Relaxed surfaces of FeCo7 (Fm-3m)

Miller indices refer to the conventional cell with roughly a = 7.0 Å. A slab's termination, or an adsorbate's site, needn't be the most stable one. Unless it was free, the lattice is the bulk crystal's, which may come from another functional.

A (100) slab (21 Co and 3 Fe atoms, net moment 47.1 μB), relaxed in r2SCAN with the first 8 atoms held:
24
Lattice="4.986 0 0 0 4.986 0 0 0 22.9541" pbc="T T F"
Co 1.247 1.247 10.596
Co 3.74 1.247 10.596
Co 1.247 3.74 10.596
Co 3.74 3.74 10.596
Co 0 0 12.358
Co 2.493 0 12.358
Co 0 2.493 12.358
Fe 2.493 2.493 12.358
Co 1.247 1.247 7.113
Co 3.739 1.247 7.113
Co 1.247 3.739 7.113
Co 3.739 3.739 7.113
Fe 0 0 8.845
Co 2.493 0 8.823
Co 0 2.493 8.823
Co 2.493 2.493 8.834
Co 1.245 1.245 14.122
Co 3.741 1.245 14.122
Co 1.245 3.741 14.122
Co 3.741 3.741 14.122
Co 2.493 0 15.824
Co 0 2.493 15.824
Co 2.493 2.493 15.823
Fe 0 0 15.872

A (311) slab (35 Co and 5 Fe atoms, net moment 79.2 μB), relaxed in r2SCAN with the first 16 atoms held:
40
Lattice="4.986 0 0 -2.493 8.2684 0 0 0 23.7072" pbc="T T F"
Co 0 0.752 10.259
Fe 2.493 0.752 10.259
Co -1.247 4.886 10.259
Co 1.247 4.886 10.259
Co 0 3.007 11.322
Co 2.493 3.007 11.322
Co -1.247 7.141 11.322
Co 1.247 7.141 11.322
Co 1.247 1.128 12.385
Co 3.74 1.128 12.385
Co 0 5.262 12.385
Fe 2.493 5.262 12.385
Co 1.247 3.383 13.448
Co 3.74 3.383 13.448
Co 0 7.517 13.448
Co 2.493 7.517 13.448
Co 0 2.196 7.209
Co 2.493 2.306 7.236
Co -1.247 6.431 7.207
Co 1.247 6.431 7.207
Co 1.254 0.366 8.097
Co 3.732 0.366 8.097
Fe 0 4.463 8.085
Co 2.493 4.521 8.116
Co 1.244 2.638 9.218
Co 3.742 2.638 9.218
Co 0 6.745 9.209
Co 2.493 6.785 9.222
Fe 0 1.507 14.485
Co 2.493 1.481 14.495
Co -1.236 5.63 14.498
Co 1.236 5.63 14.498
Co 2.493 3.733 15.56
Co 0 3.767 15.619
Co -1.263 7.898 15.603
Co 1.263 7.898 15.603
Co 1.235 1.845 16.503
Co 3.751 1.845 16.503
Co 2.493 5.922 16.479
Fe 0 6.036 16.544

A (221) slab (63 Co and 9 Fe atoms, net moment 140.1 μB), relaxed in r2SCAN with the first 32 atoms held:
72
Lattice="4.986 0 0 0 14.9581 0 0 0 25.3046" pbc="T T F"
Co 1.247 0.416 10.596
Co 3.74 0.416 10.596
Co 1.247 7.895 10.596
Co 3.74 7.895 10.596
Co 0 2.493 11.183
Co 2.493 2.493 11.183
Fe 0 9.972 11.183
Co 2.493 9.972 11.183
Co 1.247 4.571 11.771
Co 3.74 4.571 11.771
Co 1.247 12.05 11.771
Co 3.74 12.05 11.771
Co 0 6.648 12.358
Co 2.493 6.648 12.358
Co 0 14.127 12.358
Fe 2.493 14.127 12.358
Co 1.247 1.247 12.946
Co 3.74 1.247 12.946
Co 1.247 8.726 12.946
Co 3.74 8.726 12.946
Fe 0 3.324 13.534
Co 2.493 3.324 13.534
Co 0 10.803 13.534
Co 2.493 10.803 13.534
Co 1.247 5.402 14.121
Co 3.74 5.402 14.121
Co 1.247 12.881 14.121
Co 3.74 12.881 14.121
Co 0 0 14.709
Co 2.493 0 14.709
Co 0 7.479 14.709
Fe 2.493 7.479 14.709
Co 1.254 3.134 7.254
Co 3.732 3.134 7.254
Co 2.493 5.153 7.711
Co 0 5.137 7.794
Co 1.238 7.169 8.298
Co 3.748 7.169 8.298
Co 1.258 14.544 8.437
Co 3.728 14.544 8.437
Fe 0 1.652 8.796
Co 2.493 1.657 8.783
Co 0 9.188 8.873
Co 2.493 9.179 8.935
Co 1.241 3.726 9.445
Co 3.745 3.726 9.445
Co 1.248 11.216 9.43
Co 3.738 11.216 9.43
Co 0 5.829 10.032
Fe 2.493 5.823 10.005
Co 0 13.245 10.016
Co 2.493 13.217 9.963
Co 1.257 2.056 15.294
Co 3.729 2.056 15.294
Co 1.25 9.625 15.327
Co 3.736 9.625 15.327
Co 2.493 4.148 15.81
Co 2.493 11.691 15.846
Co 0 4.161 15.905
Fe 0 11.633 15.952
Co 1.25 13.711 16.405
Co 3.736 13.711 16.405
Co 1.247 6.208 16.523
Co 3.739 6.208 16.523
Co 0 8.256 16.851
Co 2.493 8.267 16.882
Co 0 0.787 16.984
Fe 2.493 0.765 17.089
Co 1.218 2.83 17.551
Co 3.768 2.83 17.551
Co 2.493 4.743 18.036
Fe 0 4.963 18.182

A (211) slab (56 Co and 8 Fe atoms, net moment 125.1 μB), relaxed in r2SCAN with the first 20 atoms held:
64
Lattice="4.986 0 0 0 12.2132 0 0 0 25.6547" pbc="T T F"
Co 1.247 2.036 11.388
Co 3.74 2.036 11.388
Co 1.247 8.142 11.388
Co 3.74 8.142 11.388
Co 0 0 12.108
Fe 2.493 0 12.108
Co 0 6.107 12.108
Co 2.493 6.107 12.108
Co 1.247 4.071 12.827
Co 3.74 4.071 12.827
Co 1.247 10.178 12.827
Co 3.74 10.178 12.827
Co 0 2.036 13.547
Co 2.493 2.036 13.547
Fe 0 8.142 13.547
Co 2.493 8.142 13.547
Co 1.247 0 14.267
Co 3.74 0 14.267
Co 1.247 6.107 14.267
Co 3.74 6.107 14.267
Co 1.246 2.007 7.218
Co 3.74 2.007 7.218
Fe 0 12.161 7.795
Co 2.493 0.009 7.889
Co 2.493 6.012 7.918
Co 0 6.092 7.959
Co 1.241 4.048 8.467
Co 3.745 4.048 8.467
Co 1.256 10.197 8.576
Co 3.73 10.197 8.576
Co 0 2.013 9.245
Fe 2.493 8.13 9.154
Co 0 8.164 9.183
Co 2.493 2.043 9.265
Co 1.252 6.124 9.963
Co 3.734 6.124 9.963
Co 1.238 12.207 9.956
Co 3.748 12.207 9.956
Fe 0 4.071 10.65
Co 2.493 4.08 10.659
Co 2.493 10.144 10.66
Co 0 10.174 10.678
Co 0 4.081 14.986
Fe 2.493 4.079 15.008
Co 0 10.186 15.01
Co 2.493 10.174 14.99
Co 1.247 2.052 15.68
Co 3.739 2.052 15.68
Co 1.259 8.139 15.699
Co 3.727 8.139 15.699
Fe 0 0.034 16.403
Co 0 6.103 16.432
Co 2.493 12.199 16.405
Co 2.493 6.101 16.491
Co 1.24 4.076 17.104
Co 3.746 4.076 17.104
Co 1.232 10.201 17.182
Co 3.754 10.201 17.182
Co 2.493 2.024 17.718
Co 0 8.119 17.701
Co 0 2.066 17.761
Fe 2.493 8.188 17.781
Co 1.232 0.037 18.442
Co 3.754 0.037 18.442

A (331) slab (49 Co and 7 Fe atoms, net moment 109.2 μB), relaxed in r2SCAN with the first 24 atoms held:
56
Lattice="4.986 0 0 2.493 10.8668 0 0 0 24.6549" pbc="T T F"
Co 2.493 4.575 10.305
Co 4.986 4.575 10.305
Co 3.74 10.009 10.305
Co 6.233 10.009 10.305
Co 2.493 1.144 11.114
Fe 4.986 1.144 11.114
Co 3.74 6.577 11.114
Co 6.233 6.577 11.114
Co 1.247 3.146 11.923
Co 3.74 3.146 11.923
Co 2.493 8.579 11.923
Co 4.986 8.579 11.923
Fe 2.493 5.147 12.732
Co 4.986 5.147 12.732
Co 3.74 10.581 12.732
Co 6.233 10.581 12.732
Co 2.493 1.716 13.541
Co 4.986 1.716 13.541
Co 3.74 7.149 13.541
Co 6.233 7.149 13.541
Co 1.247 3.718 14.35
Co 3.74 3.718 14.35
Co 2.493 9.151 14.35
Fe 4.986 9.151 14.35
Co 1.242 2.016 7.247
Co 3.744 2.016 7.247
Co 2.493 7.518 7.31
Co 4.986 7.509 7.266
Fe 2.493 4.057 7.849
Co 4.986 3.979 7.932
Co 3.738 9.496 7.91
Co 6.234 9.496 7.91
Co 4.986 0.551 8.645
Co 2.493 0.56 8.71
Co 3.743 5.965 8.664
Co 6.229 5.965 8.664
Co 1.258 2.59 9.495
Co 3.728 2.59 9.495
Co 2.493 8 9.524
Fe 4.986 7.992 9.513
Co 1.238 0.32 15.145
Co 3.748 0.32 15.145
Co 4.986 5.715 15.097
Co 2.493 5.734 15.18
Co 2.493 2.314 16.004
Fe 4.986 2.348 16.013
Co 3.737 7.702 15.986
Co 6.235 7.702 15.986
Co 1.279 4.318 16.731
Co 3.707 4.318 16.731
Co 2.493 9.649 16.697
Co 4.986 9.622 16.768
Co 1.254 0.726 17.382
Co 3.732 0.726 17.382
Co 4.986 6.175 17.385
Fe 2.493 6.373 17.546

A (221) slab (63 Co and 9 Fe atoms, net moment 140.4 μB), relaxed in r2SCAN with the first 28 atoms held:
72
Lattice="4.986 0 0 0 14.9581 0 0 0 24.7169" pbc="T T F"
Co 1.247 7.064 10.596
Co 3.74 7.064 10.596
Co 1.247 14.543 10.596
Co 3.74 14.543 10.596
Fe 0 1.662 11.183
Co 2.493 1.662 11.183
Co 0 9.141 11.183
Co 2.493 9.141 11.183
Co 1.247 3.74 11.771
Co 3.74 3.74 11.771
Co 1.247 11.219 11.771
Co 3.74 11.219 11.771
Co 0 5.817 12.358
Fe 2.493 5.817 12.358
Co 0 13.296 12.358
Co 2.493 13.296 12.358
Co 1.247 0.416 12.946
Co 3.74 0.416 12.946
Co 1.247 7.895 12.946
Co 3.74 7.895 12.946
Co 0 2.493 13.534
Co 2.493 2.493 13.534
Fe 0 9.972 13.534
Co 2.493 9.972 13.534
Co 1.247 4.571 14.121
Co 3.74 4.571 14.121
Co 1.247 12.05 14.121
Co 3.74 12.05 14.121
Co 1.237 2.156 7.256
Co 3.749 2.156 7.256
Fe 2.493 4.249 7.65
Co 0 4.191 7.76
Co 2.493 11.698 7.833
Co 0 11.738 7.897
Co 1.241 6.234 8.321
Co 3.745 6.234 8.321
Co 1.249 13.768 8.29
Co 3.737 13.768 8.29
Co 0 0.811 8.79
Fe 0 8.315 8.782
Co 2.493 0.828 8.851
Co 2.493 8.253 8.871
Co 1.258 2.931 9.426
Co 3.728 2.931 9.426
Co 1.251 10.321 9.391
Co 3.735 10.321 9.391
Co 0 4.979 10.043
Co 2.493 4.982 10.001
Fe 2.493 12.44 10.009
Co 0 12.454 10.04
Co 0 6.65 14.648
Co 2.493 6.677 14.737
Co 0 14.12 14.683
Fe 2.493 14.138 14.714
Co 1.239 1.274 15.275
Co 3.747 1.274 15.275
Co 1.248 8.737 15.324
Co 3.738 8.737 15.324
Co 2.493 10.762 15.829
Co 2.493 3.344 15.927
Fe 0 3.373 15.929
Co 0 10.747 15.896
Co 1.282 5.419 16.415
Co 3.704 5.419 16.415
Co 1.238 12.777 16.399
Co 3.748 12.777 16.399
Co 0 7.336 16.863
Co 0 14.822 16.918
Fe 2.493 7.564 17.015
Co 2.493 14.807 17.009
Co 1.252 1.873 17.459
Co 3.734 1.873 17.459

A (110) slab (35 Co and 5 Fe atoms, net moment 78.2 μB), relaxed in r2SCAN:
40
Lattice="4.986 0 0 0 7.0513 0 0 0 26.605" pbc="T T F"
Co 1.25 1.822 7.303
Co 3.736 1.822 7.303
Co 2.493 3.616 8.334
Fe 0 6.931 8.268
Co 2.493 0.028 8.366
Co 0 3.578 8.438
Co 1.252 5.311 9.54
Co 3.734 5.311 9.54
Co 1.229 1.719 9.571
Co 3.757 1.719 9.571
Co 0 3.524 10.824
Fe 2.493 3.507 10.782
Co 0 7.03 10.79
Co 2.493 7.05 10.831
Co 1.243 1.752 12.062
Co 3.743 1.752 12.062
Co 1.251 5.271 12.053
Co 3.735 5.271 12.053
Co 0 3.522 13.303
Co 2.493 3.516 13.303
Fe 0 7.027 13.303
Co 2.493 7.036 13.303
Co 1.243 1.752 14.543
Co 3.743 1.752 14.543
Co 1.251 5.271 14.552
Co 3.735 5.271 14.552
Co 0 3.524 15.781
Fe 2.493 3.507 15.823
Co 0 7.03 15.815
Co 2.493 7.05 15.774
Co 1.229 1.719 17.034
Co 3.757 1.719 17.034
Co 1.252 5.311 17.065
Co 3.734 5.311 17.065
Co 2.493 0.028 18.239
Co 0 3.578 18.167
Co 2.493 3.616 18.272
Fe 0 6.931 18.337
Co 1.25 1.822 19.302
Co 3.736 1.822 19.302

A (531) slab (63 Co and 9 Fe atoms, net moment 142.3 μB), relaxed in r2SCAN with the first 32 atoms held:
72
Lattice="8.636 0 0 -1.4393 8.5152 0 0 0 24.271" pbc="T T F"
Co 0.72 2.311 10.05
Co 5.038 2.311 10.05
Co 0 6.569 10.05
Fe 4.318 6.569 10.05
Co 2.879 3.406 10.646
Co 7.197 3.406 10.646
Co 2.159 7.664 10.646
Co 6.477 7.664 10.646
Fe 1.439 0.243 11.242
Co 5.757 0.243 11.242
Co 0.72 4.501 11.242
Co 5.038 4.501 11.242
Co 3.598 1.338 11.838
Co 7.916 1.338 11.838
Co 2.879 5.596 11.838
Co 7.197 5.596 11.838
Co 1.439 2.433 12.433
Fe 5.757 2.433 12.433
Co 0.72 6.691 12.433
Co 5.038 6.691 12.433
Co 3.598 3.528 13.029
Co 7.916 3.528 13.029
Co 2.879 7.785 13.029
Co 7.197 7.785 13.029
Co 2.159 0.365 13.625
Co 6.477 0.365 13.625
Fe 1.439 4.623 13.625
Co 5.757 4.623 13.625
Co 0 1.46 14.221
Co 4.318 1.46 14.221
Co -0.72 5.717 14.221
Co 3.598 5.717 14.221
Co 2.181 1.122 7.256
Co 6.59 1.08 7.257
Co 1.577 5.384 7.271
Co 5.891 5.353 7.294
Co 0.055 2.14 7.733
Fe 4.385 2.213 7.676
Co 3.719 6.439 7.724
Co -0.614 6.459 7.727
Co 6.501 3.247 8.265
Co 2.17 3.278 8.262
Co 1.503 7.548 8.294
Co 5.843 7.538 8.263
Co 0.716 0.116 8.805
Co 5.05 0.129 8.811
Fe -0.039 4.381 8.804
Co 4.296 4.357 8.799
Co 2.908 1.213 9.454
Co 7.2 1.194 9.493
Co 2.143 5.455 9.488
Co 6.477 5.456 9.492
Co 2.173 2.541 14.787
Co 6.481 2.568 14.792
Co 1.448 6.835 14.803
Fe 5.775 6.833 14.782
Co 4.31 3.652 15.427
Co -0.003 3.644 15.474
Co -0.71 7.923 15.461
Co 3.616 7.918 15.485
Fe 2.846 0.484 16.017
Co 7.163 0.503 16.014
Co 2.096 4.714 16.025
Co 6.42 4.731 16.008
Co 0.679 1.623 16.534
Co 4.974 1.634 16.522
Co 4.246 5.838 16.511
Co -0.09 5.862 16.494
Co 2.799 2.66 17.023
Co 2.091 6.838 17.017
Co 6.388 6.905 17.013
Fe 7.111 2.658 17.073

A (221) slab (63 Co and 9 Fe atoms, net moment 141.5 μB), relaxed in r2SCAN:
72
Lattice="4.986 0 0 0 14.9581 0 0 0 24.7169" pbc="T T F"
Co 1.478 1.419 7.336
Co 3.867 8.832 7.338
Fe 2.469 10.896 7.699
Co 0.047 3.38 7.812
Co 2.588 3.473 7.764
Co 4.977 10.875 7.78
Co 1.26 5.474 8.273
Co 3.784 5.472 8.304
Co 1.226 12.915 8.302
Co 3.714 12.909 8.293
Fe 4.97 0.01 8.764
Co 0.043 7.466 8.833
Co 2.514 7.485 8.861
Co 2.494 14.912 8.851
Co 3.701 2.027 9.327
Co 1.22 9.531 9.333
Co 1.221 2.057 9.487
Co 3.692 9.569 9.481
Fe 2.459 4.158 10.008
Co 4.952 4.153 10.016
Co 2.468 11.631 9.993
Co 4.963 11.632 10.033
Co 1.226 6.227 10.585
Co 3.717 6.24 10.604
Co 1.224 13.723 10.591
Co 3.742 13.711 10.578
Co 2.476 0.824 11.191
Co 4.957 0.825 11.164
Co 2.465 8.31 11.184
Fe 4.964 8.311 11.179
Co 3.717 2.895 11.74
Co 1.227 10.374 11.748
Co 1.227 2.911 11.789
Co 3.72 10.39 11.789
Co 2.478 4.986 12.358
Co 4.969 4.986 12.358
Fe 2.478 12.465 12.358
Co 4.974 12.465 12.358
Co 1.227 7.061 12.928
Co 3.72 14.541 12.928
Co 3.717 7.077 12.977
Co 1.227 14.556 12.969
Co 2.465 1.662 13.533
Fe 4.964 1.661 13.538
Co 2.476 9.148 13.526
Co 4.957 9.147 13.553
Co 1.226 3.745 14.132
Co 3.717 3.732 14.113
Co 1.224 11.207 14.126
Co 3.742 11.219 14.139
Fe 2.459 5.814 14.709
Co 4.952 5.819 14.701
Co 2.468 13.299 14.724
Co 4.963 13.299 14.684
Co 3.692 0.403 15.236
Co 1.221 7.915 15.23
Co 1.22 0.441 15.384
Co 3.701 7.945 15.39
Co 0.043 2.506 15.884
Co 2.514 2.487 15.856
Co 2.494 10.018 15.866
Fe 4.97 9.962 15.953
Co 1.26 4.498 16.444
Co 3.784 4.5 16.413
Co 1.226 12.015 16.415
Co 3.714 12.021 16.424
Co 0.047 6.592 16.905
Co 4.977 14.055 16.937
Co 2.588 6.499 16.952
Fe 2.469 14.034 17.018
Co 3.867 1.14 17.379
Co 1.478 8.553 17.381

A (210) slab (49 Co and 7 Fe atoms, net moment 111.7 μB), relaxed in r2SCAN with the first 24 atoms held:
56
Lattice="7.0513 0 0 -3.5256 7.8836 0 0 0 24.3887" pbc="T T F"
Co 1.763 2.365 10.223
Co 5.288 2.365 10.223
Fe 0 6.307 10.223
Co 3.526 6.307 10.223
Co 1.763 0 11.012
Co 5.288 0 11.012
Co 0 3.942 11.012
Co 3.526 3.942 11.012
Fe 0 1.577 11.8
Co 3.526 1.577 11.8
Co -1.763 5.519 11.8
Co 1.763 5.519 11.8
Co 1.763 3.153 12.589
Co 5.288 3.153 12.589
Co 0 7.095 12.589
Co 3.526 7.095 12.589
Co 1.763 0.788 13.377
Co 5.288 0.788 13.377
Co 0 4.73 13.377
Fe 3.526 4.73 13.377
Co 0 2.365 14.165
Co 3.526 2.365 14.165
Co -1.763 6.307 14.165
Co 1.763 6.307 14.165
Fe 0 0.035 7.182
Co 3.526 0.182 7.268
Co -1.765 4.055 7.258
Co 1.765 4.055 7.258
Co 1.714 1.672 7.829
Co 5.337 1.672 7.829
Co 0 5.65 7.827
Co 3.526 5.569 7.872
Fe 3.526 3.119 8.614
Co 0 3.178 8.623
Co -1.775 7.115 8.586
Co 1.775 7.115 8.586
Co 0 0.792 9.45
Co 3.526 0.789 9.469
Co -1.764 4.73 9.472
Co 1.764 4.73 9.472
Co 0 0.004 14.912
Fe 3.526 0.002 14.907
Co -1.756 3.925 14.958
Co 1.756 3.925 14.958
Co 1.742 1.565 15.769
Co 5.309 1.565 15.769
Co 0 5.518 15.803
Co 3.526 5.569 15.794
Co 3.526 3.139 16.465
Co -1.749 7.021 16.546
Co 1.749 7.021 16.546
Fe 0 3.085 16.56
Co 0 0.663 17.137
Co 3.526 0.777 17.118
Co -1.802 4.707 17.152
Co 1.802 4.707 17.152
